Relaxed structures: Pm-3m AuZn(110) on Pna21 ZnSiN2(010)

6 cells of AuZn(110) on 3 of ZnSiN2(010), with [1-11] along [100]; the film is strained by −2.1% and −3.9% in the plane and +3.5% along its normal. The learned potential PET-MAD placed the film on the substrate, for up to three pairs of terminations. DFT then relaxed up to 6 Å on each side of the interface, with the rest of the substrate held and the rest of the film rigid, and the same atoms of each slab alone.

The interface (36 Au, 72 N, 36 Si and 72 Zn atoms), relaxed in r2SCAN+rVV10:
216
Lattice="0 5.2289 0 -15.0559 0 0 0 0 44.8" pbc="T T F"
N -12.035 2.119 6.728
N -7.016 2.119 6.728
N -1.998 2.119 6.728
Zn -10.158 2.077 7.021
Zn -5.139 2.077 7.021
Zn -0.121 2.077 7.021
N -14.257 0.33 7.127
N -9.238 0.33 7.127
N -4.219 0.33 7.127
Si -12.631 0.675 7.234
Si -7.613 0.675 7.234
Si -2.594 0.675 7.234
N -11.761 4.924 8.319
N -6.742 4.924 8.319
N -1.723 4.924 8.319
Zn -12.557 3.094 8.41
Zn -7.538 3.094 8.41
Zn -2.519 3.094 8.41
Si -15.038 4.845 8.482
Si -10.019 4.845 8.482
Si -5.001 4.845 8.482
N -14.577 3.181 8.657
N -9.558 3.181 8.657
N -4.539 3.181 8.657
N -14.584 0.561 9.898
N -9.565 0.561 9.898
N -4.547 0.561 9.898
Zn -12.547 0.447 10.099
Zn -7.528 0.447 10.099
Zn -2.51 0.447 10.099
Si -10.045 2.239 10.055
Si -5.027 2.239 10.055
Si -0.008 2.239 10.055
N -11.784 2.33 10.202
N -6.765 2.33 10.202
N -1.747 2.33 10.202
N -14.29 2.91 11.453
N -9.271 2.91 11.453
N -4.253 2.91 11.453
Si -12.551 2.994 11.607
Si -7.533 2.994 11.607
Si -2.514 2.994 11.607
Zn -10.038 4.793 11.615
Zn -5.019 4.793 11.615
Zn 0 4.793 11.615
N -12.071 4.665 11.778
N -7.052 4.665 11.778
N -2.033 4.665 11.778
N -12.071 2.051 13.004
N -7.052 2.051 13.004
N -2.033 2.051 13.004
Si -12.55 0.38 13.171
Si -7.531 0.38 13.171
Si -2.513 0.38 13.171
Zn -10.037 2.178 13.175
Zn -5.018 2.178 13.175
Zn 0 2.178 13.175
N -14.285 0.291 13.335
N -9.267 0.291 13.335
N -4.248 0.291 13.335
N -11.776 4.938 14.569
N -6.757 4.938 14.569
N -1.739 4.938 14.569
Zn -12.546 3.051 14.729
Zn -7.528 3.051 14.729
Zn -2.509 3.051 14.729
Si -10.041 4.849 14.733
Si -5.022 4.849 14.733
Si -0.003 4.849 14.733
N -14.58 3.178 14.9
N -9.561 3.178 14.9
N -4.543 3.178 14.9
N -14.58 0.563 16.126
N -9.561 0.563 16.126
N -4.543 0.563 16.126
Zn -12.546 0.436 16.297
Zn -7.528 0.436 16.297
Zn -2.509 0.436 16.297
Si -10.041 2.235 16.293
Si -5.022 2.235 16.293
Si -0.003 2.235 16.293
N -11.776 2.323 16.457
N -6.757 2.323 16.457
N -1.739 2.323 16.457
N -14.285 2.906 17.691
N -9.267 2.906 17.691
N -4.248 2.906 17.691
Si -12.55 2.994 17.855
Si -7.531 2.994 17.855
Si -2.513 2.994 17.855
Zn -10.037 4.792 17.851
Zn -5.018 4.792 17.851
Zn 0 4.792 17.851
N -12.071 4.665 18.023
N -7.052 4.665 18.023
N -2.033 4.665 18.023
N -12.068 2.055 19.253
N -7.05 2.058 19.257
N -2.035 2.054 19.254
Si -12.55 0.382 19.406
Si -7.529 0.383 19.412
Si -2.514 0.38 19.413
Zn -10.035 2.183 19.42
Zn -5.017 2.181 19.418
Zn -0.001 2.177 19.414
N -14.287 0.292 19.575
N -9.265 0.297 19.575
N -4.251 0.294 19.578
N -11.77 4.934 20.79
N -6.758 4.942 20.809
N -1.744 4.933 20.805
Zn -12.545 3.063 20.977
Zn -7.521 3.063 20.989
Zn -2.51 3.056 20.984
Si -0.012 4.848 20.972
Si -10.039 4.858 20.974
Si -5.026 4.854 20.979
N -14.584 3.176 21.138
N -4.547 3.18 21.148
N -9.555 3.186 21.151
N -14.588 0.565 22.361
N -9.552 0.578 22.363
N -4.544 0.57 22.373
Zn -12.575 0.492 22.465
Zn -7.539 0.486 22.52
Zn -2.523 0.468 22.526
Si -10.034 2.238 22.539
Si -5.018 2.236 22.543
Si -0.005 2.228 22.529
N -11.76 2.314 22.728
N -1.731 2.31 22.735
N -6.743 2.329 22.756
N -14.269 2.906 23.908
N -9.246 2.921 23.935
N -4.224 2.92 23.924
Si -12.546 3.121 24.042
N -12.042 4.735 24.048
Si -7.516 3.118 24.091
Si -2.49 3.098 24.077
N -7.039 4.748 24.149
N -1.998 4.72 24.138
Zn -10.06 4.817 24.084
Zn -5.046 4.807 24.097
Zn -0.002 4.808 24.113
Zn -12.408 0.348 25.745
Zn -14.706 2.138 25.742
Zn -4.662 2.158 25.739
Zn -9.71 2.19 25.753
Zn -2.299 0.136 25.945
Zn -7.434 0.211 25.932
Au -2.098 2.602 26.488
Au -7.082 2.678 26.516
Au -12.157 2.763 26.455
Au -14.691 4.922 26.701
Au -9.955 5.045 26.7
Au -4.797 4.978 26.695
Zn -8.738 1.703 28.422
Zn -3.651 1.352 28.532
Zn -0.57 3.264 28.584
Au -8.162 4.311 28.704
Au -1.177 0.69 28.783
Au -13.526 1.655 28.787
Au -10.813 3.273 28.847
Zn -5.688 3.601 28.76
Au -3.121 3.871 28.787
Zn -13.234 4.279 28.813
Zn -11.089 0.667 28.95
Au -6.213 1.093 28.86
Zn -14.715 0.693 31.043
Au -4.635 5.035 30.971
Au -9.656 1.701 31.105
Zn -12.197 2.424 31.066
Zn -4.683 2.416 31.078
Au -14.688 3.308 31.149
Zn -9.622 4.321 31.063
Zn -2.057 4.384 31.133
Zn -7.226 0.63 31.196
Au -2.186 1.763 31.183
Au -7.147 3.258 31.174
Au -12.19 5.036 31.236
Zn -10.931 0.735 33.42
Zn -3.403 0.735 33.42
Au -13.44 1.607 33.42
Au -5.912 1.607 33.42
Zn -8.422 2.478 33.42
Zn -0.894 2.478 33.42
Au -10.931 3.35 33.42
Au -3.403 3.35 33.42
Zn -13.44 4.221 33.42
Zn -5.912 4.221 33.42
Au -8.422 5.093 33.42
Au -0.894 5.093 33.42
Zn -14.695 0.737 35.727
Zn -7.167 0.737 35.727
Au -9.675 1.607 35.682
Au -2.147 1.607 35.682
Zn -12.186 2.48 35.727
Zn -4.658 2.48 35.727
Au -14.693 3.35 35.682
Au -7.165 3.35 35.682
Zn -9.677 4.223 35.727
Zn -2.149 4.223 35.727
Au -12.184 5.093 35.682
Au -4.656 5.093 35.682
Au -13.441 1.605 37.996
Au -5.912 1.605 37.996
Au -10.931 3.348 37.996
Au -3.403 3.348 37.996
Au -8.422 5.091 37.996
Au -0.894 5.091 37.996
Zn -10.932 0.735 38.132
Zn -3.404 0.735 38.132
Zn -8.422 2.478 38.132
Zn -0.894 2.478 38.132
Zn -13.441 4.221 38.132
Zn -5.913 4.221 38.132

The strained slab of Pm-3m AuZn(110) alone (36 Au and 36 Zn atoms), relaxed in r2SCAN+rVV10:
72
Lattice="0 5.2289 0 -15.0559 0 0 0 0 25.6" pbc="T T F"
Zn -12.169 2.487 6.95
Zn -9.664 4.223 6.949
Zn -7.154 0.735 6.955
Zn -14.68 0.754 6.954
Zn -4.648 2.47 6.951
Zn -2.139 4.206 6.96
Au -9.663 1.609 7.075
Au -2.142 1.591 7.084
Au -7.156 3.348 7.076
Au -14.675 3.368 7.081
Au -12.173 5.1 7.079
Au -4.648 5.083 7.076
Zn -10.925 0.749 9.337
Zn -3.404 0.73 9.341
Zn -8.417 2.485 9.336
Zn -0.887 2.492 9.329
Zn -13.432 4.242 9.346
Zn -5.906 4.227 9.337
Au -13.431 1.625 9.411
Au -5.91 1.61 9.415
Au -3.402 3.343 9.416
Au -10.923 3.363 9.415
Au -8.417 5.098 9.413
Au -0.89 5.101 9.417
Au -2.145 1.619 11.647
Au -14.697 3.359 11.649
Au -7.168 3.361 11.65
Zn -14.691 0.749 11.676
Zn -7.168 0.75 11.678
Au -9.677 1.623 11.654
Zn -12.186 2.495 11.675
Zn -4.657 2.489 11.68
Zn -9.675 4.239 11.679
Zn -2.148 4.236 11.678
Au -12.184 5.109 11.655
Au -4.657 5.101 11.656
Zn -10.929 0.747 13.938
Zn -3.401 0.747 13.938
Au -13.439 1.619 13.938
Au -5.911 1.619 13.938
Zn -8.42 2.49 13.938
Zn -0.892 2.49 13.938
Au -10.929 3.362 13.938
Au -3.401 3.362 13.938
Zn -13.439 4.233 13.938
Zn -5.911 4.233 13.938
Au -8.42 5.105 13.938
Au -0.892 5.105 13.938
Zn -14.694 0.749 16.246
Zn -7.165 0.749 16.246
Au -9.673 1.619 16.2
Au -2.145 1.619 16.2
Zn -12.184 2.492 16.246
Zn -4.656 2.492 16.246
Au -14.691 3.362 16.2
Au -7.164 3.362 16.2
Zn -9.675 4.235 16.246
Zn -2.147 4.235 16.246
Au -12.182 5.105 16.2
Au -4.654 5.105 16.2
Au -13.439 1.617 18.515
Au -5.911 1.617 18.515
Au -10.929 3.36 18.515
Au -3.401 3.36 18.515
Au -8.42 5.103 18.515
Au -0.892 5.103 18.515
Zn -10.93 0.747 18.651
Zn -3.402 0.747 18.651
Zn -8.421 2.49 18.651
Zn -0.893 2.49 18.651
Zn -13.439 4.233 18.651
Zn -5.911 4.233 18.651

The interface (36 Au, 72 N, 36 Si and 72 Zn atoms), relaxed in r2SCAN+rVV10:
216
Lattice="0 5.2289 0 -15.0559 0 0 0 0 44.8" pbc="T T F"
N -14.305 2.886 6.707
N -9.287 2.886 6.707
N -4.268 2.886 6.707
Zn -10.141 4.562 7.019
Zn -5.123 4.562 7.019
Zn -0.104 4.562 7.019
N -12.053 4.673 7.092
N -7.034 4.673 7.092
N -2.015 4.673 7.092
Si -12.77 3.154 7.191
Si -7.751 3.154 7.191
Si -2.733 3.154 7.191
N -12.053 2.047 8.278
N -7.035 2.047 8.278
N -2.016 2.047 8.278
Si -12.558 0.385 8.449
Si -7.54 0.385 8.449
Si -2.521 0.385 8.449
Zn -10.044 2.131 8.385
Zn -5.026 2.131 8.385
Zn -0.007 2.131 8.385
N -14.292 0.284 8.623
N -9.273 0.284 8.623
N -4.255 0.284 8.623
N -11.782 4.958 9.872
N -6.764 4.958 9.872
N -1.745 4.958 9.872
Si -10.041 4.846 10.033
Si -5.022 4.846 10.033
Si -0.004 4.846 10.033
Zn -12.55 3.071 10.06
Zn -7.531 3.071 10.06
Zn -2.512 3.071 10.06
N -14.583 3.169 10.181
N -9.564 3.169 10.181
N -4.546 3.169 10.181
N -14.578 0.561 11.424
N -9.56 0.561 11.424
N -4.541 0.561 11.424
Zn -12.547 0.439 11.599
Zn -7.528 0.439 11.599
Zn -2.51 0.439 11.599
Si -10.038 2.233 11.58
Si -5.019 2.233 11.58
Si 0 2.233 11.58
N -11.776 2.323 11.747
N -6.757 2.323 11.747
N -1.739 2.323 11.747
N -14.285 2.906 12.981
N -9.267 2.906 12.981
N -4.248 2.906 12.981
Si -12.55 2.994 13.145
Si -7.531 2.994 13.145
Si -2.513 2.994 13.145
Zn -10.037 4.792 13.141
Zn -5.018 4.792 13.141
Zn 0 4.792 13.141
N -12.071 4.665 13.312
N -7.052 4.665 13.312
N -2.033 4.665 13.312
N -12.071 2.051 14.538
N -7.052 2.051 14.538
N -2.033 2.051 14.538
Si -12.55 0.38 14.705
Si -7.531 0.38 14.705
Si -2.513 0.38 14.705
Zn -10.037 2.178 14.709
Zn -5.018 2.178 14.709
Zn 0 2.178 14.709
N -14.285 0.291 14.869
N -9.267 0.291 14.869
N -4.248 0.291 14.869
N -11.776 4.938 16.103
N -6.757 4.938 16.103
N -1.739 4.938 16.103
Zn -12.546 3.051 16.263
Zn -7.528 3.051 16.263
Zn -2.509 3.051 16.263
Si -10.041 4.849 16.267
Si -5.022 4.849 16.267
Si -0.003 4.849 16.267
N -14.58 3.178 16.434
N -9.561 3.178 16.434
N -4.543 3.178 16.434
N -14.58 0.563 17.66
N -9.561 0.563 17.66
N -4.543 0.563 17.66
Zn -12.546 0.436 17.831
Zn -7.528 0.436 17.831
Zn -2.509 0.436 17.831
Si -10.041 2.235 17.827
Si -5.022 2.235 17.827
Si -0.003 2.235 17.827
N -11.776 2.323 17.991
N -6.757 2.323 17.991
N -1.739 2.323 17.991
N -14.294 2.899 19.237
N -9.271 2.9 19.232
N -4.25 2.9 19.234
Si -12.556 2.989 19.384
Si -7.532 2.99 19.384
Si -2.513 2.992 19.393
Zn -10.041 4.785 19.374
Zn -5.016 4.79 19.387
Zn -0.006 4.789 19.384
N -12.076 4.66 19.544
N -7.049 4.66 19.545
N -2.035 4.666 19.559
N -12.074 2.038 20.765
N -7.047 2.037 20.759
N -2.033 2.049 20.783
Si -12.559 0.37 20.936
Si -7.529 0.37 20.939
Si -2.515 0.378 20.957
Zn -10.044 2.152 20.955
Zn -5.019 2.169 20.969
Zn -0.006 2.164 20.977
N -14.295 0.272 21.122
N -9.27 0.267 21.099
N -4.252 0.28 21.122
N -11.781 4.914 22.325
N -6.757 4.917 22.334
N -1.746 4.934 22.36
Zn -12.573 3.051 22.473
Zn -7.55 3.051 22.454
Zn -2.517 3.057 22.517
Si -10.049 4.812 22.491
Si -5.028 4.83 22.523
Si -0.017 4.826 22.526
N -14.57 3.17 22.744
N -9.549 3.158 22.706
N -4.522 3.177 22.728
N -14.571 0.538 23.904
N -9.558 0.52 23.862
N -4.532 0.55 23.902
Zn -12.566 0.491 24.001
Si -10.097 2.171 24.045
Zn -7.541 0.444 24.051
Zn -2.522 0.497 24.077
Si -5.109 2.198 24.052
Si -0.06 2.199 24.104
N -11.798 2.284 24.093
N -6.806 2.257 24.058
N -1.76 2.31 24.165
Zn -7.309 3.154 25.677
Zn -12.224 3.254 25.698
Zn -2.264 3.204 25.809
Zn -9.738 4.98 25.752
Zn -14.754 5.068 25.835
Zn -4.726 5.128 25.853
Au -4.709 2.622 26.437
Au -14.565 2.544 26.505
Au -9.652 2.465 26.455
Au -7.294 0.237 26.628
Au -12.188 0.38 26.594
Au -2.156 0.349 26.68
Zn -13.17 4.006 28.473
Zn -10.491 0.381 28.553
Zn -0.644 1.316 28.646
Au -5.553 0.892 28.652
Zn -8.11 1.816 28.664
Au -3.066 2.303 28.706
Zn -5.681 3.512 28.82
Au -0.699 3.942 28.766
Au -10.73 2.968 28.944
Zn -3.236 4.878 28.944
Au -13.15 1.42 28.957
Au -8.229 4.365 29.064
Au -12.017 4.593 30.907
Zn -14.528 0.039 30.991
Zn -4.46 1.829 31.039
Zn -6.898 0.156 31.077
Au -1.939 0.895 31.113
Au -9.445 0.963 31.074
Zn -1.99 3.49 31.105
Zn -11.936 1.96 31.244
Au -14.508 2.668 31.194
Au -6.968 2.732 31.167
Au -4.471 4.444 31.227
Zn -9.521 3.581 31.263
Zn -10.704 0.056 33.424
Zn -3.176 0.056 33.424
Au -13.213 0.928 33.424
Au -5.685 0.928 33.424
Zn -8.194 1.799 33.424
Zn -0.666 1.799 33.424
Au -10.704 2.671 33.424
Au -3.176 2.671 33.424
Zn -13.213 3.542 33.424
Zn -5.685 3.542 33.424
Au -8.194 4.414 33.424
Au -0.666 4.414 33.424
Zn -14.468 0.058 35.732
Zn -6.94 0.058 35.732
Au -9.447 0.929 35.686
Au -1.919 0.929 35.686
Zn -11.959 1.801 35.732
Zn -4.43 1.801 35.732
Au -14.466 2.671 35.686
Au -6.938 2.671 35.686
Zn -9.449 3.544 35.732
Zn -1.921 3.544 35.732
Au -11.957 4.414 35.686
Au -4.429 4.414 35.686
Au -13.213 0.927 38
Au -5.685 0.927 38
Au -10.704 2.669 38
Au -3.176 2.669 38
Au -8.194 4.412 38
Au -0.666 4.412 38
Zn -10.704 0.056 38.136
Zn -3.176 0.056 38.136
Zn -8.195 1.799 38.136
Zn -0.667 1.799 38.136
Zn -13.214 3.542 38.136
Zn -5.686 3.542 38.136
